Relaxed point defects in Zn4Ta2O9 (P-3c1)

Each is one defect in a periodic cell, named by the atoms that it adds and removes. Nearby atoms may have rearranged, and its site needn't be the most stable one. Unless it was free, the lattice is the bulk crystal's, which may come from another functional.

Ta in place of one O atom (O71Ta17Zn32, charge +7), loosely relaxed in r2SCAN:
120
Lattice="10.344 0 0 5.172 8.9582 0 0 0 14.1514" pbc="T T T"
Zn 5.198 3.025 0.137
Zn 10.397 3.058 0.151
Zn 12.934 7.467 0.152
O 8.606 2.822 1.124
O 3.381 3.027 1.142
O 8.529 0.105 1.197
O 6.181 1.515 1.183
O 11.236 4.666 1.221
O 8.645 5.84 1.179
O 11.11 7.438 1.241
O 6.079 4.598 1.262
O 3.667 6.021 1.269
O 6.248 7.658 1.29
O 1.042 1.501 1.387
O 8.63 8.929 1.358
Ta 10.206 0.157 1.931
Ta 5.365 0.083 1.985
Ta 7.744 4.165 1.992
Ta 12.979 4.58 1.984
Ta 7.93 7.26 2.104
Zn 2.716 1.747 2.581
Zn 10.471 5.84 2.897
Zn 5.13 5.933 2.864
Zn 7.742 1.402 2.958
O 7.103 6.044 3.436
O 4.381 1.243 3.503
O 9.64 1.258 3.533
O 6.994 3.168 3.527
O 12.216 3.274 3.502
O 9.177 4.441 3.5
O 9.346 7.566 3.455
O 5.063 7.868 3.499
O 4.078 4.474 3.551
O 12.274 5.833 3.553
O 11.737 8.9 3.571
Zn 10.438 2.974 4.331
Zn 5.115 3 4.402
Zn 12.689 7.401 4.642
Zn 7.679 7.297 4.999
Ta 5.045 0.086 5.115
Ta 7.836 4.343 5.133
Ta 2.592 4.454 5.11
Ta 15.334 8.929 5.197
O 11.144 1.468 5.735
O 11.187 4.339 5.834
O 6.068 4.398 5.778
O 11.059 7.523 5.83
O 5.882 1.538 5.899
O 8.702 2.913 5.892
O 3.537 3.022 5.887
O 13.665 6.031 5.898
O 13.612 8.802 5.859
O 8.494 8.863 5.87
O 8.55 5.869 5.964
O 6.004 7.537 5.977
Zn 2.522 1.502 6.902
Zn 5.149 5.908 6.903
Zn 10.35 5.956 6.922
Zn 7.668 1.47 6.958
Zn 5.105 2.984 7.393
Zn 10.33 3.01 7.362
Zn 12.958 7.411 7.542
Zn 7.721 7.479 7.636
O 4.193 1.412 8.248
O 9.39 1.413 8.153
O 1.795 2.942 8.221
O 6.939 2.928 8.235
O 4.272 4.589 8.245
O 1.699 0.126 8.332
O 6.885 0.077 8.263
O 9.45 4.564 8.266
O 6.79 5.904 8.305
O 11.941 5.892 8.259
O 4.423 7.427 8.311
O 9.54 7.427 8.334
Ta 5.181 0.036 9.073
Ta 10.286 0.058 9.087
Ta 7.742 4.417 9.061
Ta 12.908 4.451 9.059
Zn 2.556 1.525 9.923
Zn 5.149 5.977 9.895
Zn 10.359 5.966 9.894
Zn 7.722 1.504 10.002
Zn 7.753 7.468 10.532
O 3.684 0.043 10.638
O 8.841 0.017 10.629
O 5.878 1.304 10.61
O 11.039 1.313 10.585
O 3.32 3.213 10.596
O 8.491 3.197 10.606
O 6.286 4.497 10.597
O 11.456 4.488 10.608
O 8.511 5.743 10.607
O 13.653 5.782 10.591
O 11.056 7.695 10.603
O 5.881 7.692 10.65
Zn 5.167 3.029 11.287
Zn 10.344 3.016 11.324
Zn 12.892 7.469 11.258
Ta 5.207 0.015 12.148
Ta 10.304 0.047 12.146
Ta 7.753 4.477 12.136
Ta 12.94 4.525 12.107
O 6.807 3.046 12.94
O 4.295 4.33 12.932
O 12.1 8.857 12.923
O 1.652 0.183 13
O 4.428 1.487 13.048
O 9.581 1.586 12.977
O 11.93 3.147 12.959
O 9.443 4.433 12.993
O 6.871 5.906 13.021
O 12.257 6.068 12.973
O 9.555 7.509 13.035
O 14.684 7.59 13.109
Zn 7.706 7.546 13.314
Zn 7.755 1.501 13.777
Zn 2.617 1.686 13.773
Zn 10.46 5.944 13.839
Zn 5.089 5.904 13.866

Ta in place of one O atom (O71Ta17Zn32, charge -1), loosely relaxed in r2SCAN:
120
Lattice="10.344 0 0 5.172 8.9582 0 0 0 14.1514" pbc="T T T"
Zn 5.17 2.979 0.117
Zn 10.305 3.046 0.186
Zn 13.025 7.521 0.404
O 6.066 1.468 1.125
O 11.262 1.609 1.07
O 3.377 2.99 1.066
O 8.506 2.995 1.131
O 6.02 4.535 1.087
O 8.599 0.173 1.19
O 11.182 4.652 1.198
O 3.51 5.866 1.216
O 11.119 7.447 1.174
O 8.632 8.855 1.166
O 8.526 6.066 1.292
O 5.951 7.363 1.267
Ta 5.204 0.05 1.98
Ta 2.557 4.378 1.983
Ta 7.67 4.454 1.956
Ta 0.188 0.196 2.136
Ta 7.521 7.698 2.598
Zn 7.82 1.426 2.694
Zn 10.381 5.984 2.816
Zn 4.975 6.052 2.807
Zn 2.362 1.27 3.409
O 6.608 0.024 3.49
O 4.399 1.299 3.532
O 7.016 3.191 3.478
O 12.184 3.19 3.523
O 4.041 4.457 3.515
O 9.204 4.529 3.508
O 6.908 5.771 3.453
O 9.55 7.706 3.482
O 14.632 7.701 3.546
O 9.56 1.354 3.572
O 12.195 5.764 3.565
Zn 5.169 2.995 4.217
Zn 10.314 3.014 4.284
Zn 12.886 7.521 4.325
Ta 5.346 8.868 4.9
Ta 7.752 4.487 5.02
Ta 5.19 0.038 5.054
Ta 12.921 4.498 5.068
Zn 7.619 7.602 5.101
O 5.996 1.549 5.846
O 11.161 1.545 5.799
O 3.534 3.035 5.842
O 6.044 4.38 5.844
O 11.262 7.513 5.823
O 13.834 8.771 5.814
O 8.676 3.079 5.857
O 11.192 4.385 5.854
O 8.503 5.997 5.903
O 13.713 5.953 5.939
O 8.776 8.94 6.079
O 6.038 7.575 6.292
Zn 7.865 1.404 6.69
Zn 10.346 5.983 6.838
Zn 2.553 1.535 6.864
Zn 5.162 5.928 6.89
Zn 10.367 2.959 7.222
Zn 13.013 7.486 7.235
Zn 5.194 2.962 7.254
Zn 7.685 7.472 7.697
O 6.9 0.09 8.214
O 9.399 1.436 8.213
O 7.006 2.898 8.242
O 1.815 2.975 8.23
O 4.313 4.551 8.248
O 9.489 4.556 8.22
O 11.999 5.933 8.22
O 4.268 1.463 8.291
O 9.57 7.399 8.304
O 1.738 0.179 8.393
O 6.804 5.854 8.358
O 4.365 7.395 8.396
Ta 5.218 0.014 9.038
Ta 12.934 4.503 9.035
Ta 10.291 0.019 9.073
Ta 7.804 4.393 9.052
Zn 2.588 1.499 9.876
Zn 7.758 1.485 9.856
Zn 5.179 5.959 9.898
Zn 10.373 5.99 9.868
O 8.869 0.012 10.61
O 0.736 1.274 10.605
O 5.914 1.284 10.588
O 3.326 3.199 10.576
O 8.535 3.184 10.598
O 6.304 4.451 10.595
O 11.457 4.491 10.579
O 8.531 5.727 10.592
O 13.664 5.768 10.588
O 5.914 7.674 10.627
O 11.118 7.693 10.578
O 8.881 8.957 10.587
Zn 7.777 7.444 11.119
Zn 5.166 2.992 11.293
Zn 10.393 2.979 11.348
Zn 12.938 7.471 11.424
Ta 5.176 0.008 12.132
Ta 7.766 4.448 12.143
Ta 2.607 4.497 12.128
Ta 0.019 0.009 12.165
O 9.572 1.571 12.868
O 6.848 2.991 12.91
O 11.968 3.083 12.887
O 4.337 4.374 12.885
O 6.936 5.971 12.897
O 9.457 7.465 12.884
O 12.056 8.861 12.907
O 4.356 1.494 12.956
O 9.454 4.45 13.004
O 12.222 6.035 12.951
O 14.592 7.537 12.973
O 6.904 8.889 12.96
Zn 7.82 1.431 13.927
Zn 10.447 6.019 13.916
Zn 2.53 1.52 14.024
Zn 5.138 5.975 13.964
Zn 7.78 7.405 14.001

Ta in place of one O atom (O71Ta17Zn32, charge -3), loosely relaxed in r2SCAN:
120
Lattice="10.344 0 0 5.172 8.9582 0 0 0 14.1514" pbc="T T T"
Zn 5.165 2.913 0.224
Zn 10.269 3.037 0.183
Zn 12.878 7.509 0.508
O 8.572 8.897 0.82
O 11.188 1.586 1.031
O 3.347 2.974 1.089
O 8.471 2.996 1.11
O 5.999 4.55 1.141
O 8.577 0.127 1.192
O 5.978 1.432 1.228
O 11.196 4.596 1.221
O 3.49 5.876 1.214
O 8.541 6.016 1.204
O 5.969 7.378 1.155
O 10.995 7.364 1.291
Ta 2.57 4.382 2.004
Ta 7.683 4.458 1.967
Ta 0.197 0.156 2.137
Ta 10.119 8.914 2.128
Ta 7.7 7.742 2.468
Zn 7.686 1.377 2.639
Zn 5.089 6.026 2.751
Zn 10.434 5.985 2.849
Zn 2.424 1.234 3.341
O 9.469 1.344 3.511
O 7.041 3.226 3.502
O 4.082 4.468 3.519
O 9.256 4.524 3.491
O 7.016 5.813 3.462
O 14.741 7.663 3.52
O 1.872 3.181 3.552
O 12.242 5.769 3.586
O 11.786 8.935 3.557
O 4.47 1.327 3.705
O 9.582 7.612 3.704
Zn 10.313 2.963 4.183
Zn 5.22 3.034 4.261
Zn 12.971 7.528 4.289
Ta 5.357 8.941 4.858
Ta 7.794 4.545 5.016
Zn 7.668 7.733 4.964
Ta 5.299 0.038 5.12
Ta 2.604 4.493 5.081
O 11.202 1.579 5.771
O 8.73 3.116 5.835
O 6.089 4.395 5.85
O 13.851 8.78 5.787
O 3.572 3.062 5.894
O 11.236 4.419 5.885
O 8.531 6.036 5.924
O 13.748 5.959 5.929
O 11.344 7.511 5.948
O 6.056 1.563 5.955
O 8.826 8.924 6.115
O 6.1 7.545 6.203
Zn 7.926 1.429 6.656
Zn 2.6 1.525 6.85
Zn 5.189 5.961 6.859
Zn 10.367 6.003 6.86
Zn 10.4 2.988 7.192
Zn 13.021 7.506 7.223
Zn 5.229 2.976 7.281
Zn 7.714 7.47 7.563
O 9.42 1.447 8.166
O 1.831 2.974 8.235
O 9.501 4.56 8.229
O 6.917 0.102 8.263
O 4.274 1.481 8.316
O 7.025 2.918 8.264
O 4.329 4.576 8.273
O 12.015 5.934 8.265
O 4.37 7.408 8.347
O 9.573 7.396 8.341
O 1.748 0.169 8.353
O 6.819 5.875 8.354
Ta 10.31 0.022 9.033
Ta 5.22 0.021 9.055
Ta 7.814 4.427 9.06
Ta 2.6 4.498 9.056
Zn 7.743 1.493 9.807
Zn 2.579 1.503 9.881
Zn 5.171 5.943 9.888
Zn 10.37 6.002 9.89
O 3.699 0.005 10.575
O 8.848 0.013 10.563
O 5.916 1.273 10.605
O 11.047 1.293 10.559
O 3.314 3.206 10.593
O 8.524 3.181 10.599
O 6.283 4.428 10.598
O 11.445 4.494 10.589
O 8.512 5.73 10.597
O 13.656 5.769 10.621
O 5.887 7.669 10.571
O 11.12 7.699 10.596
Zn 7.744 7.46 11.106
Zn 5.142 2.971 11.369
Zn 10.375 2.983 11.362
Zn 12.924 7.471 11.463
Ta 10.276 0.021 12.123
Ta 7.739 4.425 12.144
Ta 10.319 8.955 12.148
Ta 12.926 4.505 12.159
O 9.413 7.427 12.804
O 6.856 8.906 12.8
O 4.37 1.551 12.88
O 9.5 1.566 12.859
O 6.826 2.988 12.938
O 11.953 3.059 12.879
O 4.3 4.379 12.933
O 6.895 5.946 12.876
O 14.548 7.525 12.919
O 9.441 4.428 12.988
O 12.152 6.01 12.994
O 12.014 8.824 12.955
Zn 7.677 7.442 13.918
Zn 7.73 1.4 14.001
Zn 2.5 1.49 14.02
Zn 5.103 5.992 13.968
Zn 10.341 6.026 13.985

Ta in place of one O atom (O71Ta17Zn32, charge +2, atomic moments summing to 0.8 μB), loosely relaxed in r2SCAN:
120
Lattice="10.344 0 0 5.172 8.9582 0 0 0 14.1514" pbc="T T T"
Zn 5.176 2.975 0.138
Zn 10.307 3.072 0.127
Zn 12.97 7.418 0.248
O 11.216 1.538 1.032
O 6.126 1.469 1.149
O 3.365 2.945 1.057
O 6.03 4.579 1.125
O 11.137 7.437 1.15
O 8.571 0.078 1.163
O 8.527 2.932 1.157
O 11.204 4.624 1.197
O 3.573 5.857 1.217
O 8.633 8.855 1.237
O 8.525 6.066 1.328
O 6.077 7.577 1.288
Ta 10.301 0.225 1.939
Ta 5.244 0.031 1.96
Ta 2.589 4.359 1.972
Ta 7.706 4.419 1.958
Ta 7.612 7.631 2.65
Zn 7.754 1.502 2.794
Zn 10.415 5.925 2.781
Zn 5.018 5.967 2.786
Zn 2.368 1.233 3.416
O 4.435 1.246 3.542
O 9.654 1.317 3.499
O 1.857 3.149 3.516
O 7.002 3.224 3.493
O 4.05 4.426 3.516
O 9.2 4.507 3.513
O 12.222 5.733 3.536
O 6.952 5.804 3.461
O 9.586 7.636 3.455
O 4.45 7.709 3.531
O 11.832 8.952 3.486
Zn 5.159 2.977 4.272
Zn 10.34 3.041 4.31
Zn 12.925 7.452 4.259
Ta 5.212 0.035 5.074
Ta 2.593 4.491 5.07
Ta 7.769 4.513 5.06
Zn 7.616 7.693 5.138
Ta 5.162 8.881 5.061
O 11.176 1.492 5.748
O 6.004 1.55 5.84
O 6.051 4.396 5.843
O 11.199 4.363 5.842
O 11.299 7.502 5.808
O 13.787 8.862 5.836
O 3.545 3.038 5.853
O 8.7 3.077 5.85
O 8.476 6.041 5.937
O 13.708 6.01 5.878
O 8.791 8.951 6.094
O 5.957 7.6 6.232
Zn 7.791 1.5 6.837
Zn 10.348 5.984 6.832
Zn 2.57 1.54 6.904
Zn 5.141 5.914 6.911
Zn 5.173 2.98 7.283
Zn 10.35 3.01 7.279
Zn 12.942 7.461 7.287
Zn 7.75 7.457 7.764
O 6.909 0.107 8.217
O 9.419 1.449 8.195
O 6.992 2.918 8.238
O 1.802 2.961 8.215
O 4.296 4.565 8.24
O 9.461 4.583 8.233
O 11.985 5.907 8.211
O 4.26 1.472 8.3
O 6.783 5.878 8.346
O 9.614 7.406 8.317
O 1.729 0.149 8.359
O 4.342 7.418 8.353
Ta 12.922 4.487 9.037
Ta 5.228 0.038 9.055
Ta 10.287 0.023 9.067
Ta 7.776 4.412 9.067
Zn 2.584 1.492 9.886
Zn 7.759 1.495 9.949
Zn 5.167 5.964 9.895
Zn 10.363 5.992 9.857
O 3.713 0.009 10.598
O 8.869 0.006 10.608
O 5.913 1.292 10.602
O 11.073 1.273 10.596
O 3.315 3.196 10.573
O 8.523 3.199 10.606
O 6.293 4.467 10.603
O 11.446 4.49 10.576
O 8.518 5.742 10.603
O 13.658 5.763 10.584
O 5.902 7.675 10.621
O 11.11 7.696 10.581
Zn 7.768 7.464 11.064
Zn 5.161 2.998 11.294
Zn 10.375 2.974 11.31
Zn 12.931 7.466 11.349
Ta 2.588 4.483 12.106
Ta 7.75 4.488 12.148
Ta 10.354 8.952 12.137
Ta 0.016 0.005 12.155
O 9.55 1.549 12.892
O 6.83 3.03 12.924
O 11.933 3.082 12.891
O 4.312 4.329 12.879
O 6.918 5.988 12.944
O 12.231 6.031 12.949
O 9.461 7.471 12.911
O 12.075 8.848 12.91
O 6.904 8.93 12.95
O 4.383 1.476 12.988
O 9.428 4.467 13.031
O 14.631 7.534 13.016
Zn 7.764 1.467 13.858
Zn 2.553 1.555 13.929
Zn 5.118 5.903 13.879
Zn 10.441 6.012 13.894
Zn 7.781 7.452 13.979

Ta in place of one O atom (O71Ta17Zn32, charge +4, atomic moments summing to 0.8 μB), loosely relaxed in r2SCAN:
120
Lattice="10.344 0 0 5.172 8.9582 0 0 0 14.1514" pbc="T T T"
Zn 5.174 2.966 0.113
Zn 10.324 3.046 0.122
Zn 12.974 7.407 0.212
O 0.885 1.506 1.095
O 6.151 1.47 1.143
O 3.38 2.919 1.062
O 8.53 2.886 1.148
O 6.036 4.571 1.136
O 8.582 0.099 1.151
O 11.221 4.601 1.2
O 3.592 5.859 1.224
O 11.155 7.418 1.194
O 8.523 6.025 1.323
O 8.654 8.798 1.272
O 6.137 7.605 1.406
Ta 5.301 0.043 1.96
Ta 10.247 0.207 1.955
Ta 2.618 4.339 1.968
Ta 7.695 4.333 1.958
Ta 7.765 7.484 2.556
Zn 7.745 1.505 2.806
Zn 10.467 5.864 2.766
Zn 5.005 5.966 2.786
O 6.959 5.849 3.447
Zn 2.374 1.219 3.463
O 4.422 1.21 3.529
O 9.648 1.333 3.509
O 1.873 3.134 3.522
O 6.984 3.223 3.496
O 4.061 4.422 3.521
O 9.184 4.504 3.492
O 12.247 5.726 3.53
O 9.564 7.598 3.458
O 4.519 7.767 3.543
O 11.838 8.939 3.5
Zn 5.136 2.97 4.31
Zn 10.361 3.076 4.323
Zn 12.921 7.415 4.303
Ta 10.197 0.008 5.126
Ta 5.238 0.062 5.097
Ta 2.603 4.496 5.079
Ta 7.774 4.5 5.074
Zn 7.642 7.671 5.113
O 11.157 1.514 5.765
O 6.053 4.413 5.826
O 11.201 4.375 5.83
O 11.288 7.515 5.819
O 5.993 1.575 5.86
O 3.553 3.043 5.857
O 8.7 3.079 5.86
O 8.488 6.046 5.908
O 13.703 6.046 5.857
O 13.699 8.92 5.885
O 3.575 0.025 6
O 5.948 7.591 6.037
Zn 10.345 5.991 6.838
Zn 2.563 1.547 6.914
Zn 7.752 1.557 6.926
Zn 5.147 5.933 6.893
Zn 5.151 3.001 7.319
Zn 10.348 3.037 7.309
Zn 12.922 7.459 7.347
Zn 7.761 7.458 7.799
O 6.91 0.121 8.244
O 9.415 1.47 8.21
O 1.8 2.964 8.215
O 4.287 4.589 8.231
O 9.447 4.603 8.229
O 11.972 5.911 8.215
O 1.708 0.139 8.316
O 4.242 1.462 8.284
O 6.964 2.94 8.251
O 6.774 5.89 8.313
O 4.375 7.441 8.291
O 9.62 7.427 8.295
Ta 12.918 4.49 9.036
Ta 5.223 0.049 9.066
Ta 10.282 0.039 9.069
Ta 7.764 4.431 9.069
Zn 2.581 1.498 9.889
Zn 5.155 5.97 9.886
Zn 10.366 5.992 9.859
Zn 7.754 1.498 9.997
O 3.706 0.016 10.604
O 0.735 1.27 10.594
O 5.903 1.301 10.619
O 3.313 3.201 10.564
O 8.517 3.209 10.606
O 6.293 4.492 10.598
O 11.443 4.489 10.579
O 8.52 5.749 10.602
O 13.653 5.769 10.579
O 5.892 7.675 10.615
O 11.096 7.697 10.581
O 14.037 8.955 10.614
Zn 7.76 7.468 10.985
Zn 5.161 3.021 11.267
Zn 10.369 2.972 11.286
Zn 12.917 7.462 11.327
Ta 7.753 4.491 12.147
Ta 12.922 4.473 12.096
Ta 10.356 8.948 12.145
Ta 5.184 8.957 12.155
O 9.559 1.55 12.893
O 6.82 3.036 12.915
O 11.924 3.081 12.902
O 4.305 4.301 12.866
O 12.249 6.03 12.95
O 9.497 7.456 12.939
O 12.083 8.835 12.918
O 4.38 1.449 13.018
O 9.418 4.457 13.047
O 6.904 5.977 12.964
O 6.893 8.953 12.968
O 14.658 7.536 13.057
Zn 7.761 1.477 13.791
Zn 5.098 5.858 13.843
Zn 2.546 1.571 13.911
Zn 10.467 5.975 13.874
Zn 7.784 7.466 13.874

Ta in place of one O atom (O71Ta17Zn32, charge +6, atomic moments summing to 0.6 μB), loosely relaxed in r2SCAN:
120
Lattice="10.344 0 0 5.172 8.9582 0 0 0 14.1514" pbc="T T T"
Zn 5.177 2.989 0.135
Zn 12.953 7.448 0.14
Zn 10.378 3.033 0.182
O 8.564 0.109 1.157
O 6.187 1.497 1.154
O 8.583 2.836 1.175
O 3.367 2.953 1.174
O 6.052 4.561 1.222
O 11.233 4.643 1.222
O 3.642 5.958 1.234
O 11.154 7.439 1.213
O 8.625 5.878 1.258
O 8.655 8.929 1.332
O 1.01 1.474 1.355
O 6.19 7.623 1.384
Ta 5.402 0.064 1.99
Ta 10.189 0.137 1.983
Ta 7.713 4.232 2.003
Ta 2.633 4.524 1.983
Ta 7.908 7.371 2.188
Zn 2.668 1.664 2.675
Zn 10.462 5.815 2.9
Zn 5.103 5.943 2.883
Zn 7.769 1.485 2.952
O 7.074 5.933 3.438
O 9.46 7.56 3.446
O 4.428 1.222 3.509
O 6.982 3.198 3.545
O 12.206 3.242 3.527
O 4.075 4.447 3.547
O 9.191 4.435 3.527
O 12.275 5.792 3.536
O 4.646 7.786 3.539
O 11.819 8.925 3.549
O 9.671 1.275 3.556
Zn 5.127 2.987 4.393
Zn 10.414 3.008 4.375
Zn 12.829 7.411 4.498
Zn 7.637 7.493 4.87
Ta 5.115 0.063 5.114
Ta 2.598 4.466 5.106
Ta 7.809 4.454 5.123
Ta 15.338 8.94 5.191
O 11.117 1.487 5.792
O 6.058 4.416 5.808
O 11.197 4.37 5.848
O 11.177 7.521 5.821
O 5.915 1.544 5.891
O 3.543 3.031 5.891
O 8.689 3.017 5.901
O 8.499 6.015 5.933
O 13.681 6.046 5.876
O 8.586 8.887 5.918
O 13.649 8.858 5.91
O 6.011 7.547 5.96
Zn 2.528 1.507 6.902
Zn 7.696 1.52 6.949
Zn 5.145 5.925 6.908
Zn 10.344 5.976 6.889
Zn 5.11 2.989 7.374
Zn 10.325 3.021 7.359
Zn 12.919 7.432 7.458
Zn 7.753 7.461 7.536
O 9.384 1.443 8.21
O 1.792 2.943 8.228
O 6.935 2.94 8.243
O 4.27 4.593 8.246
O 9.436 4.592 8.246
O 1.701 0.09 8.324
O 6.885 0.101 8.258
O 4.194 1.429 8.264
O 6.793 5.923 8.32
O 11.944 5.899 8.256
O 4.394 7.435 8.288
O 9.554 7.433 8.326
Ta 5.188 0.041 9.072
Ta 10.289 0.043 9.078
Ta 7.739 4.431 9.067
Ta 12.904 4.463 9.057
Zn 2.563 1.522 9.907
Zn 5.135 5.969 9.894
Zn 10.36 5.969 9.877
Zn 7.741 1.499 9.972
Zn 7.747 7.471 10.481
O 3.687 0.038 10.634
O 8.849 0.006 10.632
O 5.891 1.302 10.61
O 11.058 1.289 10.592
O 3.319 3.21 10.591
O 8.499 3.201 10.602
O 6.284 4.498 10.598
O 11.443 4.475 10.605
O 8.513 5.746 10.614
O 13.644 5.772 10.593
O 5.874 7.679 10.641
O 11.061 7.692 10.591
Zn 5.17 3.024 11.285
Zn 10.347 2.988 11.327
Zn 12.891 7.462 11.26
Ta 5.21 0.008 12.141
Ta 7.759 4.466 12.138
Ta 12.924 4.497 12.108
Ta 10.313 0.028 12.154
O 6.806 3.032 12.923
O 4.284 4.3 12.928
O 12.108 8.855 12.909
O 1.656 0.134 13.019
O 4.408 1.467 13.041
O 9.581 1.579 12.961
O 11.924 3.124 12.968
O 9.428 4.427 13.027
O 6.872 5.892 13.023
O 12.248 6.05 12.961
O 9.583 7.489 13.026
O 14.686 7.558 13.093
Zn 7.742 7.508 13.33
Zn 7.761 1.501 13.785
Zn 2.595 1.651 13.829
Zn 5.091 5.868 13.864
Zn 10.462 5.932 13.877

Ta in place of one O atom (O71Ta17Zn32, charge -2, atomic moments summing to 0.8 μB), loosely relaxed in r2SCAN:
120
Lattice="10.344 0 0 5.172 8.9582 0 0 0 14.1514" pbc="T T T"
Zn 5.168 2.916 0.217
Zn 10.273 3.048 0.157
Zn 12.883 7.505 0.464
O 8.549 8.926 0.862
O 11.178 1.553 0.964
O 3.342 2.975 1.081
O 8.481 2.991 1.123
O 6.005 4.552 1.135
O 8.582 0.121 1.172
O 5.991 1.433 1.224
O 11.189 4.596 1.214
O 3.493 5.879 1.21
O 8.537 6.044 1.232
O 5.955 7.392 1.166
O 11.004 7.373 1.278
Ta 2.57 4.386 1.993
Ta 7.686 4.465 1.962
Ta 0.16 0.17 2.08
Ta 10.136 8.918 2.104
Ta 7.663 7.766 2.501
Zn 7.717 1.397 2.637
Zn 5.074 6.029 2.752
Zn 10.426 5.976 2.836
Zn 2.426 1.285 3.371
O 9.546 1.339 3.513
O 7.046 3.223 3.499
O 4.075 4.467 3.519
O 9.244 4.527 3.498
O 6.995 5.799 3.467
O 14.727 7.674 3.526
O 6.63 0.007 3.555
O 1.859 3.196 3.551
O 12.233 5.768 3.583
O 4.454 1.321 3.681
O 9.591 7.622 3.687
Zn 10.316 2.99 4.23
Zn 5.217 3.029 4.253
Zn 12.954 7.521 4.281
Ta 5.331 8.895 4.912
Ta 7.787 4.53 5.024
Zn 7.683 7.686 4.997
Ta 5.294 0.039 5.115
Ta 2.61 4.499 5.083
O 11.198 1.546 5.781
O 8.731 3.104 5.836
O 13.863 8.779 5.811
O 6.057 1.566 5.936
O 3.567 3.056 5.89
O 6.083 4.394 5.853
O 11.233 4.406 5.882
O 8.519 6.03 5.932
O 13.751 5.963 5.933
O 11.343 7.509 5.926
O 8.822 8.924 6.104
O 6.076 7.561 6.217
Zn 7.915 1.434 6.69
Zn 2.602 1.522 6.864
Zn 5.187 5.942 6.885
Zn 10.367 5.994 6.86
Zn 10.398 2.987 7.212
Zn 13.001 7.479 7.245
Zn 5.227 2.973 7.286
Zn 7.738 7.468 7.608
O 9.425 1.444 8.17
O 1.83 2.966 8.235
O 9.495 4.56 8.229
O 6.921 0.102 8.253
O 4.277 1.474 8.309
O 7.027 2.916 8.264
O 4.326 4.567 8.275
O 6.817 5.877 8.348
O 12.011 5.922 8.26
O 4.369 7.401 8.344
O 9.593 7.394 8.338
O 1.749 0.158 8.352
Ta 10.309 0.014 9.036
Ta 5.227 0.024 9.059
Ta 7.81 4.426 9.064
Ta 2.597 4.488 9.059
Zn 7.746 1.496 9.822
Zn 2.582 1.495 9.886
Zn 5.169 5.942 9.896
Zn 10.37 6.001 9.895
O 3.705 -0.001 10.576
O 8.851 0.01 10.56
O 5.919 1.276 10.603
O 11.051 1.285 10.557
O 3.313 3.201 10.591
O 8.523 3.187 10.599
O 6.283 4.432 10.601
O 11.443 4.493 10.585
O 8.511 5.735 10.597
O 13.655 5.767 10.617
O 5.887 7.668 10.574
O 11.122 7.699 10.598
Zn 7.744 7.463 11.108
Zn 10.375 2.979 11.343
Zn 5.141 2.973 11.362
Zn 12.93 7.472 11.449
Ta 10.285 0.02 12.122
Ta 7.736 4.435 12.145
Ta 10.328 8.956 12.146
Ta 12.927 4.507 12.151
O 9.497 1.568 12.847
O 9.418 7.443 12.829
O 6.863 8.898 12.805
O 4.371 1.543 12.887
O 6.826 2.997 12.94
O 11.947 3.064 12.871
O 4.299 4.374 12.926
O 6.896 5.952 12.889
O 14.555 7.527 12.922
O 9.435 4.442 12.994
O 12.165 6.015 12.992
O 12.023 8.828 12.953
Zn 7.688 7.448 13.931
Zn 7.737 1.413 13.975
Zn 2.515 1.502 13.976
Zn 5.1 5.983 13.955
Zn 10.357 6.025 13.966
